Relaxed point defects in BaLaGaHfO6 (R3)

Each is one defect in a periodic cell, named by the atoms that it adds and removes. Nearby atoms may have rearranged, and its site needn't be the most stable one. Unless it was free, the lattice is the bulk crystal's, which may come from another functional.

One interstitial Cu atom (Ba6CuGa6Hf6La6O36, charge +1), loosely relaxed in r2SCAN:
61
Lattice="0 3.2996 9.284 0 9.8988 0 -8.5726 4.9494 0" pbc="T T T"
Hf -2.901 4.912 0.143
La -5.853 6.619 0.993
La -0.039 6.629 1.088
O -7.088 8.787 1.135
O -1.405 8.779 1.11
La -2.883 11.447 1.091
O -0.362 1.684 1.171
O -4.146 3.69 1.208
O -3.399 6.594 1.186
O -4.214 9.308 1.171
O -6.149 11.552 1.189
O -6.992 14.295 1.156
O -1.268 4.445 1.255
Ga -2.985 8.197 2.145
Ga -0.01 3.336 2.33
Ga -5.72 13.179 2.328
O -1.335 7.078 3.128
O -2.679 10.041 3.248
O -5.547 4.962 3.425
O -7.135 7.353 3.399
Ba -8.383 15.004 3.366
Ba -2.875 4.927 3.526
Ba -5.69 9.892 3.477
O -1.401 2.668 3.585
O -4.153 7.628 3.639
O -8.332 9.796 3.596
O -4.418 12.274 3.554
O -7.147 12.597 3.59
Cu -1.85 8.625 4.233
Hf -5.677 6.613 4.603
Hf -8.561 11.521 4.626
Hf -2.845 11.539 4.658
La -0.008 3.302 5.698
O -0.582 8.288 5.742
La -5.705 13.243 5.674
O -1.308 5.449 5.811
O -6.006 8.266 5.841
O -4.149 10.398 5.842
O -3.233 13.202 5.846
O -7.038 15.387 5.753
O -4.191 5.932 5.886
O -6.971 11.055 5.85
O -1.222 11.073 5.854
La -3.219 8.149 6.283
Ga -0.071 9.894 6.923
Ga -2.889 4.895 6.976
Ga -5.795 9.927 6.953
O -7.283 13.862 7.997
O -1.592 4.017 8.141
O -2.769 6.582 8.142
Ba -0.076 6.6 8.099
O -7.257 9.212 8.094
Ba -2.917 11.54 8.09
Ba -5.817 6.535 8.152
O -4.468 8.898 8.188
O -1.563 9.193 8.17
O -5.604 11.442 8.186
O -4.344 14.163 8.191
O -8.464 16.405 8.167
Hf -5.799 13.19 9.235
Hf -0.064 13.176 9.241

One interstitial Cu atom (Ba6CuGa6Hf6La6O36, charge +3), loosely relaxed in r2SCAN:
61
Lattice="0 3.2996 9.284 0 9.8988 0 -8.5726 4.9494 0" pbc="T T T"
Cu -1.4 7.341 0.041
O -2.852 6.756 1.015
La -5.738 6.623 1.132
O -4.045 9.391 1.12
La -2.914 11.527 1.076
O -5.903 11.608 1.122
O -0.297 1.652 1.155
O -4.222 4.048 1.232
O -1.276 4.336 1.192
O -6.932 4.505 1.19
O -1.248 8.704 1.237
O -7.076 8.965 1.255
La -8.197 11.167 1.616
Ga -0.034 3.211 2.319
Ga -5.7 13.227 2.321
Ga -2.879 8.25 2.379
O -4.442 7.377 3.147
O -4.335 12.206 3.336
O -7.235 7.262 3.417
O -7.235 12.409 3.447
O -1.452 2.568 3.459
Ba -2.857 4.933 3.487
O -2.742 9.773 3.55
Ba -5.647 9.872 3.517
Ba -0.003 9.858 3.486
O -1.599 7.284 3.597
O -8.435 9.816 3.593
O -5.624 4.749 3.691
Hf -5.713 6.587 4.608
Hf -2.863 11.559 4.568
Hf -0.06 6.589 4.775
La -8.545 8.211 5.636
O -5.955 8.301 5.714
La -5.758 13.242 5.693
O -3.249 13.272 5.701
O -4.041 6.169 5.777
La -2.918 8.319 5.768
O -4.197 10.474 5.788
O -1.255 5.397 5.913
O -0.396 8.291 5.87
O -6.944 11.069 5.867
O -1.255 11.051 5.854
O -7.055 15.507 5.858
Ga -2.882 4.957 6.926
Ga -5.771 9.86 6.939
Ga -8.548 14.825 6.911
Ba -3.195 11.733 7.825
O -7.342 9.036 7.891
O -4.441 14.121 7.946
O -7.232 13.855 8.036
Ba -5.756 6.599 8.105
Ba -0.005 6.582 8.15
O -4.395 8.953 8.103
O -1.526 9.288 8.094
O -2.76 6.505 8.185
O -1.67 3.966 8.253
O -5.714 11.332 8.342
O -0.007 11.318 8.362
Hf -5.731 13.195 9.223
Hf -0.005 3.35 9.263
Hf -2.907 8.16 9.279

One interstitial Cu atom (Ba6CuGa6Hf6La6O36, charge -1), loosely relaxed in r2SCAN:
61
Lattice="0 3.2996 9.284 0 9.8988 0 -8.5726 4.9494 0" pbc="T T T"
Hf -2.875 4.948 0.153
La -0.002 6.671 0.967
O -3.247 6.643 1.141
O -1.299 8.756 1.089
O -4.123 9.382 1.073
La -2.842 11.545 1.07
O -7.008 14.233 1.139
O -0.248 1.684 1.203
O -4.152 3.801 1.236
O -1.242 4.384 1.231
La -5.797 6.608 1.154
O -6.034 11.58 1.206
O -7.026 8.818 1.265
Ga -3.065 8.282 2.235
Ga -8.553 8.279 2.418
Ga -5.727 13.211 2.366
O -0.898 6.689 2.992
O -2.714 10.47 3.024
O -4.834 7.505 3.075
O -5.622 4.961 3.422
Ba -8.57 14.853 3.405
Ba -2.886 5.026 3.53
Ba -5.581 9.967 3.493
O -1.456 2.847 3.617
O -7.435 7.186 3.641
O -4.447 12.448 3.687
O -7.059 12.588 3.668
O -8.103 9.615 3.836
Cu -1.866 8.009 4.081
Hf -5.773 6.603 4.601
Hf -2.819 11.62 4.624
Hf -8.406 11.425 4.67
La -0.001 3.248 5.723
O -0.564 8.203 5.703
La -5.626 13.254 5.7
O -4.117 6.047 5.769
O -5.883 8.289 5.812
O -1.241 10.955 5.767
O -7.021 15.311 5.825
O -1.23 5.428 5.866
O -4.107 10.475 5.862
O -6.838 11.11 5.93
O -3.11 13.254 5.885
La -3.127 8.279 6.278
Ga -0.058 9.873 6.895
Ga -2.868 4.961 6.956
Ga -5.757 9.928 7.007
O -7.291 9.182 7.996
O -4.455 14.168 8.029
Ba -5.788 6.575 8.139
O -2.782 6.616 8.116
Ba -0.049 6.594 8.133
O -1.548 9.206 8.126
Ba -2.895 11.58 8.122
O -7.34 13.876 8.107
O -8.479 16.477 8.053
O -4.465 8.939 8.218
O -1.65 4.09 8.256
O -5.605 11.434 8.273
Hf -5.771 13.198 9.27
Hf -0.044 13.208 9.256

One interstitial Cu atom (Ba6CuGa6Hf6La6O36, charge -3), loosely relaxed in r2SCAN:
61
Lattice="0 3.2996 9.284 0 9.8988 0 -8.5726 4.9494 0" pbc="T T T"
Hf -5.681 9.881 0.006
Hf -2.8 4.983 0.093
La -5.722 6.497 0.948
O -3.262 6.673 0.99
O -1.17 8.658 1.004
O -3.934 9.54 0.964
O -4.173 3.956 1.233
La -8.44 11.503 1.157
O -5.888 11.595 1.202
La -2.815 11.661 1.185
O -6.992 14.196 1.169
O -0.25 1.671 1.253
O -1.236 4.398 1.269
O -7.06 8.887 1.251
Ga -2.711 8.341 2.035
Ga -5.687 13.234 2.378
Ga -8.521 8.23 2.475
O -5.302 7.423 2.831
O -2.518 10.454 3.037
O -0.979 6.916 3.069
Ba -2.873 5.091 3.522
Ba -0.026 9.754 3.502
Ba -5.604 9.968 3.504
O -1.513 2.917 3.595
O -5.602 4.86 3.603
O -4.367 12.389 3.574
O -7.032 12.481 3.583
O -8.165 9.72 3.746
O -7.635 7.145 3.859
Cu -3.693 7.911 3.907
Hf -5.777 6.661 4.64
Hf -2.805 11.593 4.619
Hf -8.469 11.503 4.679
La -0.056 3.274 5.727
La -5.605 13.322 5.699
O -0.321 8.235 5.847
O -4.124 10.482 5.821
O -1.251 10.883 5.775
O -1.316 5.591 5.864
O -4.207 5.884 5.925
O -6.206 8.278 5.905
O -6.867 11.086 5.932
O -3.013 13.239 5.863
O -6.972 15.275 5.898
La -2.796 8.128 6.248
Ga -5.698 9.895 6.929
Ga -2.882 4.928 6.993
Ga -8.533 14.847 6.962
O -4.471 14.086 7.933
O -8.401 16.604 7.924
O -4.347 8.876 8.044
Ba -5.735 6.554 8.113
Ba -2.835 11.562 8.058
O -1.592 4.083 8.239
O -2.734 6.533 8.216
O -7.189 9.268 8.153
O -1.382 9.277 8.237
Ba -8.532 11.567 8.173
O -7.268 13.922 8.213
O -5.532 11.412 8.278
Hf -8.568 8.266 9.248

One interstitial Cu atom (Ba6CuGa6Hf6La6O36, charge -2, atomic moments summing to 0.8 μB), relaxed in r2SCAN:
61
Lattice="0 3.2996 9.284 0 9.8988 0 -8.5726 4.9494 0" pbc="T T T"
Hf -2.875 4.974 0.145
O -1.284 8.734 1.043
O -4.068 9.45 1.003
La -8.503 11.646 0.984
O -3.325 6.663 1.086
La -2.808 11.62 1.097
O -7.036 14.18 1.129
O -0.225 1.663 1.238
O -4.17 3.839 1.242
O -1.279 4.314 1.228
La -5.821 6.575 1.152
O -5.954 11.585 1.228
O -7.018 8.829 1.268
Ga -3.046 8.349 2.113
Ga -8.549 8.275 2.443
Ga -5.747 13.208 2.375
O -0.915 6.574 2.915
O -4.924 7.515 3.025
O -2.751 10.49 3.027
O -5.663 4.957 3.42
Ba -2.936 4.969 3.533
Ba -0.085 9.828 3.46
Ba -5.604 9.971 3.51
O -1.482 2.832 3.612
O -7.121 12.552 3.609
O -7.492 7.142 3.683
O -4.489 12.465 3.727
O -8.119 9.608 3.855
Cu -2.098 7.706 3.952
Hf -5.757 6.622 4.602
Hf -2.85 11.626 4.641
Hf -8.503 11.451 4.682
La -8.559 8.19 5.71
La -5.748 13.225 5.724
O -4.092 6.076 5.753
O -5.953 8.291 5.802
O -4.109 10.452 5.848
O -1.297 10.838 5.758
O -1.195 5.389 5.937
O -0.171 8.228 5.933
O -6.85 11.063 5.894
O -3.086 13.251 5.898
O -6.972 15.354 5.86
La -2.887 8.355 6.274
Ga -8.558 14.843 6.928
Ga -2.88 4.982 6.952
Ga -5.738 9.914 6.982
O -7.262 9.215 8.045
O -4.481 14.192 7.976
O -8.478 16.552 7.969
Ba -5.749 6.611 8.112
O -2.77 6.644 8.108
Ba -2.892 11.599 8.095
Ba -0.005 6.614 8.157
O -4.454 8.942 8.174
O -1.499 9.246 8.196
O -5.604 11.479 8.224
O -7.311 13.968 8.214
O -1.679 4.122 8.312
Hf -0.045 3.328 9.248
Hf -5.742 13.22 9.271

One interstitial Cu atom (Ba6CuGa6Hf6La6O36, atomic moments summing to 0.7 μB), loosely relaxed in r2SCAN:
61
Lattice="0 3.2996 9.284 0 9.8988 0 -8.5726 4.9494 0" pbc="T T T"
Hf -2.878 4.943 0.156
O -4.095 9.471 1.05
La -8.569 11.621 1.045
La -5.8 6.625 1.129
O -3.233 6.664 1.115
O -1.341 8.808 1.144
O -6.973 14.277 1.134
O -0.169 1.697 1.175
O -1.214 4.437 1.223
O -6.032 11.593 1.165
La -2.759 11.556 1.224
O -4.117 3.79 1.287
O -7 8.828 1.272
Ga -3.05 8.289 2.096
Ga -5.704 13.187 2.349
Ga -8.55 8.284 2.38
O -1.111 6.928 3.056
O -4.641 7.523 3.112
O -2.697 10.064 3.226
O -1.544 2.632 3.362
Ba -8.445 14.9 3.425
O -5.588 4.924 3.466
Ba -2.834 4.986 3.543
Ba -5.681 9.933 3.492
O -7.351 7.293 3.637
O -4.418 12.309 3.615
O -7.109 12.534 3.561
O -8.319 9.696 3.744
Cu -1.968 8.288 4.104
Hf -5.706 6.615 4.611
Hf -8.504 11.511 4.676
Hf -2.816 11.542 4.651
La -8.542 8.251 5.729
O -0.476 8.292 5.725
La -5.619 13.252 5.672
O -4.094 6.018 5.787
O -5.843 8.295 5.816
O -1.17 11.035 5.773
O -3.029 13.239 5.811
O -6.973 15.351 5.836
O -1.237 5.471 5.908
O -4.114 10.479 5.902
O -6.879 11.091 5.872
La -3.146 8.217 6.367
Ga -0.042 9.877 6.913
Ga -2.868 4.927 6.982
Ga -5.773 9.931 6.998
O -7.353 9.14 7.904
O -4.517 14.089 7.88
Ba -5.79 6.555 8.141
Ba -0.056 6.594 8.138
O -1.591 9.18 8.097
Ba -2.888 11.581 8.099
O -7.364 13.882 8.135
O -8.499 16.431 8.123
O -2.809 6.555 8.197
O -1.682 4.078 8.301
O -4.517 8.927 8.274
O -5.649 11.401 8.288
Hf -5.78 13.21 9.241
Hf -0.047 13.195 9.249

One interstitial Cu atom (Ba6CuGa6Hf6La6O36, charge +2, atomic moments summing to 0.9 μB), loosely relaxed in r2SCAN:
61
Lattice="0 3.2996 9.284 0 9.8988 0 -8.5726 4.9494 0" pbc="T T T"
La -8.203 11.891 0.697
La -5.687 6.565 1.126
O -6.968 8.652 1.112
O -1.301 8.807 1.098
O -4.195 9.026 1.124
O -7.046 14.056 1.098
O -4.121 3.771 1.16
O -1.301 4.249 1.191
O -5.911 11.502 1.237
La -2.898 11.533 1.171
O -0.332 1.653 1.273
O -2.989 6.51 1.373
Cu -1.394 5.859 2.264
Ga -8.568 8.213 2.328
Ga -2.869 8.301 2.313
Ga -5.725 13.2 2.341
O -5.693 5.141 3.199
O -2.764 10.031 3.238
O -8.486 10.05 3.199
O -1.568 7.353 3.499
Ba -5.746 9.893 3.466
Ba -0.015 9.889 3.452
O -1.478 2.697 3.608
O -7.34 7.478 3.642
O -4.28 7.62 3.635
O -4.463 12.349 3.618
O -7.134 12.594 3.613
Ba -3.177 4.752 3.737
Hf -5.789 6.633 4.657
Hf -2.88 11.502 4.666
Hf -8.552 11.553 4.657
O -1.323 5.407 5.726
La -2.899 8.127 5.724
O -7.03 15.291 5.748
La -0.05 3.259 5.762
O -4.228 5.886 5.84
O -4.106 10.247 5.788
O -7.037 10.827 5.781
O -1.269 10.907 5.783
La -5.772 13.148 5.817
O -0.361 8.217 5.854
O -3.234 13.133 5.945
O -6.036 8.221 5.951
Ga -0.014 9.889 6.878
Ga -2.863 4.937 6.989
Ga -5.709 9.903 6.971
O -5.559 11.72 7.812
O -2.726 6.756 7.881
O -8.4 16.614 7.955
O -1.494 4.139 8.123
Ba -5.637 6.63 8.087
Ba -2.829 11.545 8.113
Ba -8.567 11.584 8.131
O -7.18 14.019 8.13
O -1.374 9.28 8.216
O -4.406 9.142 8.323
O -7.085 9.351 8.302
O -4.179 14.249 8.35
Hf -2.841 8.25 9.24
Hf -0.013 3.414 9.256
Hf -5.664 13.145 9.268
